Relaxed structures: R-3c Ga2O3(0001) on R-3m Ca2PI(0001)

3 cells of Ga2O3(0001) on 4 of Ca2PI(0001), with [01-10] along [1-210]; the film is strained by −0.7% and −0.7% in the plane and +0.6% along its normal. The learned potential PET-MAD placed the film on the substrate, for up to three pairs of terminations. DFT then relaxed up to 6 Å on each side of the interface, with the rest of the substrate held and the rest of the film rigid, and the same atoms of each slab alone.

The interface (24 Ca, 48 Ga, 12 I, 72 O and 12 P atoms), relaxed in r2SCAN+rVV10:
168
Lattice="-8.578 0 0 4.289 -7.4288 0 0 0 56" pbc="T T F"
I 2.019 -6.265 7.559
I -0.126 -2.55 7.559
Ca 2.006 -3.798 9.605
Ca -0.139 -0.083 9.605
Ca 0.105 -7.373 9.784
Ca -2.04 -3.659 9.784
P -4.289 -4.953 10.991
P -6.433 -1.239 10.991
P -0.006 -4.959 11.227
P -2.15 -1.245 11.227
Ca -2.199 -6.225 12.467
Ca 2.193 -6.166 12.547
Ca -4.344 -2.511 12.467
Ca 0.048 -2.452 12.547
I -2.144 -3.714 14.78
I 2.145 -3.714 14.78
I -4.289 0 14.78
I 0 0 14.78
Ca -4.289 -4.952 17.063
Ca 0 -4.952 17.063
Ca -6.434 -1.238 17.063
Ca -2.144 -1.238 17.063
P -2.145 -6.191 18.47
P 2.144 -6.191 18.47
P -4.289 -2.476 18.47
P 0 -2.476 18.47
Ca -2.144 -3.714 19.877
Ca 2.145 -3.714 19.877
Ca -4.289 0 19.877
Ca 0 0 19.877
I -4.289 -4.952 22.16
I 0 -4.952 22.16
I -6.434 -1.238 22.16
I -2.144 -1.238 22.16
Ca 2.108 -6.202 24.406
Ca -0.05 -2.496 24.426
Ca -2.115 -6.149 24.477
Ca -4.248 -2.456 24.478
P -4.285 -7.422 25.745
P -6.434 -3.7 25.748
P -0.01 -7.424 25.92
P -2.156 -3.711 25.98
Ca -4.408 -5.014 27.189
Ca -6.508 -1.272 27.155
Ca 0.124 -4.909 27.335
Ca -2.054 -1.136 27.332
I 2.22 -6.132 29.362
I 0.126 -2.374 29.372
Ga 0.164 -2.199 32.193
Ga 0.172 -7.142 32.443
O -2.565 -5.509 32.495
O 0.107 -5.375 32.498
Ga -4.123 -4.671 32.478
O -1.322 -3.128 32.532
O 1.716 -3.016 32.53
O -4.182 -2.904 32.497
O -5.62 -0.651 32.482
O -2.562 -0.552 32.504
O 0.099 -0.446 32.523
O 2.958 -5.606 32.55
Ga -2.698 -7.16 33.406
Ga 1.585 -4.659 33.426
Ga -2.686 -2.195 33.415
Ga 3.027 -7.161 33.769
Ga -1.26 -4.667 33.756
Ga -5.564 -2.191 33.753
O -1.362 -6.378 34.744
O -2.7 -3.739 34.749
O -4.032 -1.428 34.747
O -4.023 -6.382 34.759
O 1.591 -6.214 34.758
O -5.653 -3.896 34.762
O 0.265 -3.923 34.779
O -1.384 -1.425 34.78
O -6.971 -1.243 34.77
Ga 0.16 -7.15 35.637
Ga -4.128 -4.672 35.641
Ga 0.165 -2.196 35.613
Ga -2.698 -7.153 36.175
Ga 1.586 -4.672 36.182
Ga -2.692 -2.194 36.179
O 0.167 -5.645 37.026
O -5.437 -5.419 37.021
O -2.825 -5.433 37.019
O -4.118 -3.163 37.021
O 1.464 -2.952 37.021
O -1.145 -2.947 37.021
O 0.165 -0.69 37.02
O -5.434 -0.467 37.022
O -2.829 -0.479 37.025
Ga 3.021 -7.149 37.849
Ga -1.268 -4.672 37.849
Ga -5.557 -2.196 37.849
Ga 0.162 -7.149 38.429
Ga -4.128 -4.672 38.429
Ga 0.162 -2.196 38.429
O -4.255 -6.397 39.263
O 1.719 -6.396 39.264
O -1.269 -6.176 39.264
O -2.57 -3.92 39.264
O 0.034 -3.921 39.263
O -5.558 -3.699 39.264
O -6.859 -1.444 39.264
O -4.255 -1.445 39.263
O -1.269 -1.223 39.264
Ga -2.698 -7.149 40.099
Ga 1.591 -4.673 40.099
Ga -2.698 -2.196 40.099
Ga 3.02 -7.149 40.678
Ga -1.269 -4.672 40.678
Ga -5.558 -2.196 40.678
O -2.698 -5.646 41.513
O 0.289 -5.424 41.512
O 2.893 -5.425 41.513
O 1.591 -3.17 41.513
O -4 -2.948 41.512
O -1.396 -2.949 41.513
O -2.698 -0.694 41.513
O -8.289 -0.472 41.512
O -5.685 -0.473 41.513
Ga 0.161 -7.149 42.348
Ga -4.128 -4.672 42.348
Ga 0.161 -2.196 42.348
Ga -2.698 -7.149 42.928
Ga 1.591 -4.672 42.928
Ga -2.698 -2.196 42.928
O -1.141 -6.396 43.763
O 1.464 -6.397 43.761
O -4.129 -6.176 43.762
O -5.43 -3.92 43.763
O -2.825 -3.921 43.761
O 0.16 -3.699 43.762
O -7.115 -1.445 43.761
O -1.14 -1.444 43.763
O -4.129 -1.223 43.762
Ga 3.02 -7.149 44.603
Ga -1.269 -4.673 44.603
Ga -5.558 -2.196 44.603
Ga 0.161 -7.149 45.161
Ga -4.128 -4.673 45.161
Ga 0.161 -2.197 45.161
O 3.015 -5.618 46.023
O -2.591 -5.446 46.021
O 0.062 -5.433 46.022
O -1.274 -3.142 46.023
O -4.227 -2.957 46.022
O 1.698 -2.97 46.021
O -5.563 -0.665 46.023
O -2.591 -0.493 46.021
O 0.062 -0.48 46.022
Ga -2.698 -7.15 47.025
Ga 1.591 -4.673 47.025
Ga -2.698 -2.197 47.025
Ga 3.02 -7.15 47.373
Ga -1.269 -4.674 47.373
Ga -5.558 -2.198 47.373
O -4.066 -6.434 48.276
O -1.397 -6.322 48.275
O 1.655 -6.214 48.275
O 0.222 -3.958 48.276
O -5.686 -3.846 48.275
O -2.635 -3.738 48.275
O -4.066 -1.482 48.276
O -1.397 -1.37 48.275
O -6.924 -1.262 48.275
Ga 0.16 -7.149 48.425
Ga -4.129 -4.672 48.425
Ga 0.16 -2.196 48.425

The strained slab of R-3c Ga2O3(0001) alone (48 Ga and 72 O atoms), relaxed in r2SCAN+rVV10:
120
Lattice="-8.578 0 0 4.289 -7.4288 0 0 0 30.24" pbc="T T F"
Ga 0.157 -7.146 7.129
Ga -4.132 -4.67 7.129
Ga 0.157 -2.194 7.129
O 2.95 -5.605 7.239
O -2.574 -5.498 7.239
O 0.095 -5.384 7.239
O -1.339 -3.129 7.24
O 1.714 -3.022 7.24
O -4.194 -2.908 7.239
O -5.628 -0.652 7.24
O -2.575 -0.546 7.24
O 0.095 -0.431 7.239
Ga -2.703 -7.146 8.14
Ga 1.587 -4.67 8.14
Ga -2.702 -2.194 8.14
Ga 3.016 -7.146 8.488
Ga -1.273 -4.67 8.488
Ga -5.562 -2.194 8.488
O -4.033 -6.384 9.489
O -1.376 -6.375 9.488
O 1.591 -6.205 9.488
O -5.665 -3.899 9.489
O 0.256 -3.907 9.489
O -2.698 -3.728 9.488
O -4.033 -1.431 9.489
O -1.376 -1.423 9.489
O -6.987 -1.252 9.488
Ga 0.157 -7.146 10.362
Ga -4.132 -4.67 10.362
Ga 0.157 -2.194 10.362
Ga -2.702 -7.147 10.905
Ga 1.587 -4.67 10.905
Ga -2.702 -2.194 10.905
O -5.441 -5.419 11.75
O -2.83 -5.43 11.75
O 1.459 -2.953 11.749
O -1.152 -2.942 11.75
O -5.441 -0.466 11.75
O -2.83 -0.477 11.749
O 0.164 -5.64 11.75
O -4.125 -3.163 11.75
O 0.164 -0.687 11.75
Ga 3.016 -7.147 12.579
Ga -1.273 -4.671 12.579
Ga -5.562 -2.194 12.579
Ga 0.157 -7.147 13.158
Ga -4.132 -4.67 13.158
Ga 0.157 -2.194 13.158
O -4.259 -6.396 13.992
O 1.715 -6.395 13.993
O -1.274 -6.174 13.993
O -2.574 -3.918 13.993
O 0.029 -3.919 13.992
O -5.563 -3.698 13.993
O -6.864 -1.442 13.993
O -4.259 -1.443 13.992
O -1.274 -1.221 13.993
Ga -2.703 -7.147 14.829
Ga 1.587 -4.671 14.829
Ga -2.703 -2.195 14.829
Ga 3.016 -7.147 15.408
Ga -1.273 -4.671 15.408
Ga -5.562 -2.194 15.408
O -2.702 -5.644 16.242
O 0.284 -5.422 16.242
O 2.889 -5.424 16.243
O 1.587 -3.168 16.242
O -4.005 -2.946 16.242
O -1.4 -2.947 16.243
O -2.702 -0.692 16.242
O -8.294 -0.47 16.242
O -5.689 -0.471 16.243
Ga 0.157 -7.147 17.078
Ga -4.132 -4.671 17.078
Ga 0.157 -2.194 17.078
Ga -2.702 -7.147 17.657
Ga 1.587 -4.67 17.657
Ga -2.702 -2.194 17.657
O -1.145 -6.395 18.492
O 1.459 -6.396 18.491
O -4.133 -6.174 18.492
O -5.434 -3.918 18.492
O -2.83 -3.919 18.491
O 0.156 -3.698 18.492
O -7.119 -1.443 18.491
O -1.145 -1.442 18.492
O -4.133 -1.221 18.492
Ga 3.016 -7.147 19.332
Ga -1.273 -4.671 19.332
Ga -5.562 -2.195 19.332
Ga 0.157 -7.147 19.89
Ga -4.132 -4.671 19.89
Ga 0.157 -2.195 19.89
O 3.011 -5.616 20.753
O -2.595 -5.444 20.751
O 0.058 -5.431 20.752
O -1.278 -3.14 20.753
O -4.231 -2.955 20.752
O 1.694 -2.968 20.751
O -5.567 -0.664 20.753
O -2.595 -0.492 20.751
O 0.058 -0.478 20.752
Ga -2.703 -7.148 21.755
Ga 1.586 -4.671 21.755
Ga -2.703 -2.195 21.755
Ga 3.016 -7.148 22.102
Ga -1.273 -4.672 22.102
Ga -5.562 -2.196 22.102
O -4.071 -6.432 23.005
O -1.402 -6.32 23.005
O 1.65 -6.212 23.004
O 0.218 -3.956 23.005
O -5.691 -3.844 23.005
O -2.639 -3.736 23.004
O -4.071 -1.48 23.005
O -1.402 -1.368 23.005
O -6.928 -1.26 23.004
Ga 0.156 -7.147 23.155
Ga -4.133 -4.671 23.155
Ga 0.156 -2.194 23.155
